Relaxed structures from a DFT study of a free-standing (100) film of 6 cation layers cut from body-centred tetragonal (P42/mnm) GaN; indexed on a 5.5 × 5.5 × 3.2 Å cell, 2×1 cell, with 2 H2O taken up on each face per 35 Å² cell

They can include metastable forms, forms that only their symmetry keeps from distorting, and reference structures, such as a clean host or a free molecule. Many lattices were held, and may come from another functional. Learned potentials proposed many of the starting structures, and made any amorphous part.

A film (24 Ga, 8 H, 24 N and 4 O atoms), relaxed in r2SCAN+rVV10:
60
Lattice="6.3752 0 0 0 5.4695 0 0 0 33.3" pbc="T T F"
H 5.367 1.517 6.978
H 1.605 0.207 7.216
H 3.695 1.576 7.261
O 1.701 1.098 7.567
N 4.633 1.782 7.628
H 4.701 2.79 7.812
Ga 1.596 0.973 9.427
N 4.771 4.5 9.441
Ga 4.771 0.919 9.482
O 1.586 4.532 9.7
N 0.005 1.741 10.168
N 3.171 1.743 10.195
Ga 3.237 3.727 10.236
Ga 6.309 3.726 10.223
Ga 0 1.735 12.165
Ga 3.175 1.736 12.176
N 3.183 3.708 12.217
N 6.366 3.705 12.206
N 1.585 0.973 12.922
N 4.777 0.976 12.913
Ga 1.585 4.466 12.949
Ga 4.777 4.466 12.96
Ga 1.588 0.964 14.902
Ga 4.778 0.969 14.898
N 1.588 4.456 14.932
N 4.777 4.46 14.937
N 3.183 1.722 15.649
N 6.37 1.722 15.653
Ga 3.182 3.701 15.682
Ga 6.371 3.701 15.686
Ga 3.182 1.73 17.63
Ga 6.371 1.73 17.634
N 3.182 3.708 17.662
N 6.37 3.709 17.666
N 1.59 0.975 18.383
N 4.775 0.971 18.378
Ga 1.59 4.466 18.412
Ga 4.775 4.463 18.414
Ga 1.59 0.963 20.366
Ga 4.774 0.962 20.356
N 1.59 4.455 20.39
N 4.773 4.452 20.399
N 3.184 1.723 21.107
N 6.367 1.719 21.099
Ga -0.001 3.692 21.136
Ga 3.175 3.693 21.146
Ga 3.238 1.705 23.09
Ga 6.311 1.703 23.08
N 0.001 3.687 23.117
N 3.166 3.69 23.142
O 1.587 0.898 23.613
Ga 4.776 4.512 23.829
N 4.776 0.93 23.873
Ga 1.576 4.457 23.885
H 4.834 2.637 25.494
N 4.897 3.645 25.682
O 1.471 4.332 25.745
H 5.829 3.852 26.063
H 1.558 5.225 26.094
H 4.153 3.906 26.322

A film (24 Ga, 8 H, 24 N and 4 O atoms), relaxed in r2SCAN+rVV10:
60
Lattice="6.3752 0 0 0 5.4695 0 0 0 33.3" pbc="T T F"
H 2.221 1.331 6.978
H 0.55 1.443 7.23
H 4.702 2.177 7.394
O 4.87 1.243 7.564
N 1.485 1.672 7.591
H 1.562 2.688 7.684
Ga 4.8 0.986 9.417
N 1.606 4.507 9.449
Ga 1.605 0.922 9.493
O 4.797 4.549 9.667
N 0.005 1.749 10.196
N 3.212 1.753 10.17
Ga 0.07 3.735 10.229
Ga 3.146 3.74 10.221
Ga 0.008 1.748 12.175
Ga 3.209 1.748 12.162
N 0.014 3.721 12.211
N 3.203 3.719 12.204
N 1.611 0.989 12.91
N 4.794 0.986 12.921
Ga 1.609 4.479 12.955
Ga 4.795 4.479 12.952
Ga 1.61 0.986 14.893
Ga 4.796 0.983 14.899
N 1.61 4.477 14.934
N 4.797 4.475 14.933
N 0.017 1.741 15.644
N 3.202 1.741 15.646
Ga 0.016 3.72 15.683
Ga 3.204 3.72 15.683
Ga 0.02 1.745 17.624
Ga 3.205 1.745 17.624
N 0.019 3.724 17.663
N 3.207 3.724 17.662
N 1.613 0.991 18.376
N 4.8 0.988 18.37
Ga 1.614 4.483 18.41
Ga 4.8 4.479 18.414
Ga 4.802 0.989 20.346
Ga 1.618 0.99 20.357
N 1.619 4.482 20.389
N 4.803 4.48 20.398
N 0.021 1.748 21.09
N 3.213 1.751 21.099
Ga 0.03 3.72 21.135
Ga 3.205 3.722 21.145
Ga 3.272 1.729 23.082
Ga 6.343 1.727 23.071
N 0.035 3.711 23.115
N 3.2 3.713 23.141
O 1.619 0.922 23.605
Ga 4.81 4.536 23.826
N 4.809 0.954 23.865
Ga 1.61 4.482 23.882
H 4.873 2.665 25.494
N 4.937 3.673 25.68
O 1.51 4.36 25.743
H 5.869 3.88 26.059
H 1.602 5.253 26.091
H 4.194 3.935 26.322

A film (24 Ga, 8 H, 24 N and 4 O atoms), relaxed in r2SCAN+rVV10:
60
Lattice="6.3752 0 0 0 5.4695 0 0 0 33.1" pbc="T T F"
H 5.426 1.539 6.99
H 1.64 0.217 7.211
H 3.749 1.593 7.24
O 1.72 1.11 7.561
N 4.678 1.798 7.627
H 4.74 2.806 7.817
Ga 1.617 0.982 9.42
N 4.793 4.509 9.431
Ga 4.793 0.927 9.478
O 1.607 4.54 9.689
N 0.028 1.749 10.165
N 3.193 1.752 10.189
Ga 3.258 3.736 10.225
Ga 6.33 3.735 10.215
Ga 0.018 1.749 12.16
Ga 3.193 1.751 12.171
N 0.009 3.72 12.197
N 3.201 3.724 12.205
N 1.603 0.99 12.92
N 4.795 0.993 12.911
Ga 1.603 4.482 12.939
Ga 4.794 4.483 12.949
Ga 1.602 0.976 14.901
Ga 4.791 0.98 14.897
N 1.602 4.467 14.919
N 4.791 4.471 14.923
N 0.009 1.733 15.654
N 3.197 1.733 15.651
Ga 0.009 3.714 15.67
Ga 3.195 3.714 15.668
Ga 0.008 1.761 17.635
Ga 3.196 1.76 17.633
N 0.009 3.74 17.645
N 3.196 3.74 17.644
N 1.603 1.008 18.392
N 4.79 1.008 18.392
Ga 1.602 4.492 18.398
Ga 4.789 4.492 18.397
Ga 1.603 0.965 20.371
Ga 4.791 0.965 20.371
N 1.603 4.454 20.367
N 4.79 4.454 20.367
N 0.01 1.713 21.143
N 3.197 1.713 21.144
Ga 0.008 3.714 21.136
Ga 3.196 3.714 21.136
Ga 0.012 1.79 23.111
Ga 3.2 1.79 23.112
N 0.01 3.757 23.09
N 3.198 3.757 23.091
N 1.607 0.976 23.872
N 4.794 0.976 23.872
Ga 1.603 4.447 23.938
Ga 4.791 4.447 23.938
H 1.599 1.274 24.854
H 4.787 1.274 24.854
O 1.466 3.862 25.663
O 4.654 3.863 25.663
H 2.323 3.882 26.11
H 5.512 3.882 26.11
